Relaxed surfaces of Ti35N36 (P2/m)

Miller indices refer to the conventional cell with roughly a = 6.7 Å, b = 12.7 Å, c = 8.5 Å, beta = 108.4°. A slab's termination, or an adsorbate's site, needn't be the most stable one. Unless it was free, the lattice is the bulk crystal's, which may come from another functional.

A (100) slab (72 N and 70 Ti atoms), relaxed in r2SCAN:
142
Lattice="8.4518 0 0 0 12.6764 0 0 0 25.4133" pbc="T T F"
N 0 0 7.259
N 4.222 0 7.393
N 2.108 2.103 7.4
N 6.341 2.105 7.393
N 0.001 4.208 7.39
N 4.224 4.213 7.381
N 2.112 6.338 7.376
N 6.339 6.338 7.373
N 0.001 8.468 7.39
N 4.224 8.463 7.381
N 2.108 10.573 7.4
N 6.341 10.571 7.393
Ti 4.227 6.338 7.547
Ti 8.45 6.338 7.544
Ti 2.036 0 7.573
Ti 6.411 0 7.558
Ti 0 2.063 7.575
Ti 4.224 2.078 7.557
Ti 2.109 4.209 7.554
Ti 6.342 4.21 7.552
Ti 2.109 8.468 7.554
Ti 6.342 8.466 7.552
Ti 0 10.614 7.575
Ti 4.224 10.598 7.557
N 2.125 0 9.525
N 6.326 0 9.501
N 4.226 2.105 9.525
N 0 2.158 9.528
N 2.112 4.207 9.526
N 6.34 4.206 9.526
N 0 6.338 9.528
N 4.227 6.338 9.525
N 2.112 8.47 9.526
N 6.34 8.47 9.526
N 0 10.518 9.528
N 4.226 10.571 9.525
Ti 4.223 0 9.561
Ti 2.061 2.058 9.56
Ti 6.39 2.057 9.551
Ti 4.227 4.227 9.559
Ti 8.451 4.281 9.56
Ti 2.112 6.338 9.56
Ti 6.34 6.338 9.557
Ti 4.227 8.449 9.559
Ti 8.451 8.395 9.56
Ti 2.061 10.618 9.56
Ti 6.39 10.62 9.551
Ti 2.059 0 11.605
Ti 6.399 0 11.563
Ti 8.447 2.044 11.587
Ti 4.234 2.082 11.612
Ti 2.113 4.209 11.625
Ti 6.342 4.214 11.625
Ti 0 6.338 11.616
Ti 4.228 6.338 11.622
Ti 2.113 8.467 11.625
Ti 6.342 8.463 11.625
Ti 4.234 10.595 11.612
Ti 8.447 10.633 11.587
N -0.001 0 11.726
N 4.233 0 11.663
N 2.112 2.102 11.677
N 6.343 2.103 11.669
N 0.001 4.205 11.672
N 4.228 4.213 11.675
N 2.113 6.338 11.674
N 6.341 6.338 11.673
N 0.001 8.471 11.672
N 4.228 8.464 11.675
N 2.112 10.575 11.677
N 6.343 10.573 11.669
N 2.108 0 13.75
N 6.342 0 13.688
N 4.229 2.102 13.737
N 8.45 2.103 13.744
N 2.114 4.213 13.738
N 6.34 4.205 13.741
N 0 6.338 13.741
N 4.228 6.338 13.739
N 2.114 8.464 13.738
N 6.34 8.471 13.741
N 4.229 10.575 13.737
N 8.45 10.573 13.744
Ti 4.282 0 13.808
Ti 6.346 2.044 13.826
Ti 2.107 2.082 13.802
Ti 0 4.214 13.788
Ti 4.229 4.209 13.788
Ti 2.113 6.338 13.791
Ti 6.341 6.338 13.797
Ti 0 8.463 13.788
Ti 4.229 8.467 13.788
Ti 2.107 10.595 13.802
Ti 6.346 10.633 13.826
Ti 8.394 0 13.851
N 0.015 0 15.912
Ti 2.119 0 15.852
N 4.216 0 15.889
N 2.115 2.105 15.888
Ti 4.28 2.058 15.853
Ti 8.403 2.057 15.863
N 6.341 2.158 15.885
N 0.001 4.206 15.887
Ti 2.114 4.227 15.854
N 4.229 4.207 15.887
Ti 6.342 4.281 15.853
Ti 0.001 6.338 15.856
N 2.114 6.338 15.889
Ti 4.229 6.338 15.853
N 6.342 6.338 15.885
Ti 2.114 8.449 15.854
Ti 6.342 8.395 15.853
N 0.001 8.47 15.887
N 4.229 8.47 15.887
N 6.341 10.518 15.885
N 2.115 10.571 15.888
Ti 4.28 10.618 15.853
Ti 8.403 10.62 15.863
Ti 4.306 0 17.84
Ti 6.341 2.063 17.838
Ti 6.341 10.614 17.838
Ti 8.382 0 17.855
Ti 2.118 2.078 17.856
Ti 0 4.21 17.861
Ti 4.233 4.209 17.86
Ti 2.115 6.338 17.866
Ti 6.344 6.338 17.869
Ti 0 8.466 17.861
Ti 4.233 8.468 17.86
Ti 2.118 10.598 17.856
N 2.119 0 18.02
N 0.001 2.105 18.021
N 4.233 2.103 18.013
N 2.118 4.213 18.033
N 6.341 4.208 18.023
N 0.003 6.338 18.041
N 4.23 6.338 18.037
N 2.118 8.463 18.033
N 6.341 8.468 18.023
N 0.001 10.571 18.021
N 4.233 10.573 18.013
N 6.342 0 18.154

A (010) slab (36 N and 35 Ti atoms), relaxed in r2SCAN with the first 24 atoms held:
71
Lattice="6.6813 0 0 -2.6696 8.0191 0 0 0 25.3387" pbc="T T F"
Ti 1.952 0.645 11.569
N 4.008 1.332 11.625
Ti -0.635 1.944 11.582
N 1.347 2.675 11.625
Ti 3.366 3.34 11.607
N -1.335 4.01 11.624
Ti 0.646 4.679 11.607
N 2.665 5.344 11.625
Ti 4.647 6.075 11.582
N 0.003 6.687 11.625
Ti 2.059 7.374 11.569
N 0 0 11.692
N 2.006 0.668 13.73
Ti 4.009 1.337 13.739
N -0.667 2.004 13.732
Ti 1.338 2.675 13.733
N 3.342 3.34 13.734
Ti -1.335 4.01 13.738
N 0.669 4.679 13.734
Ti 2.673 5.344 13.733
N -2.003 6.015 13.732
Ti 0.003 6.682 13.739
N 2.006 7.351 13.73
Ti 0 0 13.803
N 0 0 7.243
N 4.009 1.332 7.395
N 1.344 2.672 7.393
N -1.335 4.01 7.385
N 2.668 5.347 7.393
N 0.002 6.687 7.395
Ti 3.37 3.335 7.547
Ti 0.642 4.684 7.547
Ti 1.979 0.648 7.564
Ti -0.633 1.93 7.552
Ti 4.645 6.089 7.552
Ti 2.033 7.371 7.564
N 2.06 0.686 9.507
Ti 4.111 1.32 9.544
N -0.65 2.019 9.503
Ti 1.303 2.617 9.54
N 3.339 3.334 9.504
N 0.672 4.685 9.504
Ti 2.709 5.402 9.54
N 4.662 6 9.503
Ti -0.1 6.699 9.544
N 1.952 7.333 9.507
Ti -1.335 4.01 9.554
Ti 2.011 0.669 15.847
Ti 6.012 2.004 15.841
Ti 3.339 3.338 15.84
Ti 0.673 4.681 15.84
Ti -2.001 6.015 15.841
Ti 2 7.35 15.847
N 0 0 15.889
N 4.012 1.337 15.857
N 1.336 2.672 15.859
N -1.335 4.01 15.864
N 2.676 5.347 15.859
N 0 6.682 15.857
Ti -1.335 4.01 17.848
Ti 0 0 17.857
Ti 4.005 1.341 17.85
Ti 1.332 2.677 17.85
Ti 2.68 5.342 17.85
Ti 0.007 6.678 17.85
N 2.004 0.669 18.027
N -0.668 2.008 18.024
N 3.342 3.343 18.021
N 0.669 4.677 18.021
N -2.001 6.011 18.024
N 2.007 7.35 18.027

A (010) slab (36 N and 35 Ti atoms), relaxed in r2SCAN with the first 23 atoms held:
71
Lattice="6.6813 0 0 -2.6696 8.0191 0 0 0 25.3206" pbc="T T F"
N 0 0 11.517
Ti 1.952 0.645 11.64
N 4.008 1.332 11.584
Ti -0.635 1.944 11.627
N 1.347 2.675 11.584
Ti 3.366 3.34 11.603
N -1.335 4.01 11.585
Ti 0.646 4.679 11.603
N 2.665 5.344 11.584
Ti 4.647 6.075 11.627
N 0.003 6.687 11.584
Ti 2.059 7.374 11.64
N 2.075 0.692 13.688
Ti 4.119 1.303 13.688
N -0.659 2.046 13.688
Ti 1.315 2.604 13.688
N 3.344 3.335 13.688
Ti -1.335 4.01 13.688
N 0.668 4.684 13.688
Ti 2.697 5.415 13.688
N 4.671 5.973 13.688
Ti -0.107 6.716 13.688
N 1.937 7.327 13.688
N 0 0 7.269
N 4.01 1.337 7.308
N 1.338 2.674 7.313
N -1.335 4.01 7.308
N 2.673 5.346 7.313
N 0.002 6.682 7.308
Ti 2.004 0.667 7.465
Ti -0.666 2.002 7.467
Ti 3.346 3.34 7.481
Ti 0.666 4.679 7.481
Ti -2.004 6.017 7.467
Ti 2.007 7.352 7.465
Ti 0 0 9.427
N 2.003 0.668 9.465
Ti 4.006 1.336 9.486
N -0.665 2.002 9.466
Ti 1.339 2.675 9.492
N 3.344 3.341 9.47
Ti -1.335 4.01 9.49
N 0.668 4.678 9.47
Ti 2.673 5.344 9.492
N 4.676 6.017 9.466
Ti 0.006 6.683 9.486
N 2.009 7.351 9.465
Ti 1.969 0.653 15.727
Ti 2.043 7.366 15.727
N 4.009 1.329 15.799
Ti -0.657 1.982 15.751
N 1.345 2.67 15.804
Ti 3.368 3.346 15.754
N -1.335 4.01 15.793
Ti 0.644 4.674 15.754
N 2.667 5.349 15.804
Ti 4.668 6.037 15.751
N 0.003 6.69 15.799
N 0 0 15.915
Ti 4.023 1.334 17.774
Ti 1.34 2.669 17.777
Ti -1.335 4.01 17.778
Ti 2.671 5.35 17.777
Ti -0.011 6.685 17.774
Ti 0 0 17.86
N 2.008 0.667 17.941
N 3.34 3.338 17.944
N 0.671 4.681 17.944
N 2.004 7.353 17.941
N -0.663 1.999 17.957
N 4.675 6.02 17.957
